Relaxed surfaces of ZnSiP2 (I-42d)

Miller indices refer to the conventional cell with roughly a = 5.4 Å, c = 10.5 Å. A slab's termination, or an adsorbate's site, needn't be the most stable one. Unless it was free, the lattice is the bulk crystal's, which may come from another functional.

A (110) slab with H added as an adsorbate (HP12Si6Zn6, net moment 1 μB), relaxed in r2SCAN with the first 12 atoms held:
25
Lattice="6.4692 0 0 -2.0008 6.152 0 0 0 23.5723" pbc="T T F"
P 2.306 5.454 5.395
P -0.062 2.253 5.768
Si 6.113 0.086 6.221
Zn 2.054 3.287 6.176
Zn 1.375 6.098 7.543
P -0.874 5.312 7.584
Si -0.942 3.049 7.664
P 3.401 2.299 7.797
P 0.152 2.336 9.529
Si 2.305 3.02 9.636
P 2.324 5.279 9.592
Zn -1.927 6.132 9.585
Si 1.308 6.094 11.444
P 3.342 2.2 11.459
Zn -0.927 3.058 11.485
P -0.846 5.414 11.564
P 2.41 5.371 13.292
P 0.095 2.242 13.448
Zn 2.315 3.014 13.419
Si -1.92 6.132 13.441
Zn 3.018 0.081 14.948
Si -0.914 3.139 15.239
P 3.495 2.289 15.352
P -1.082 5.376 15.394
H 2.91 2.892 16.487
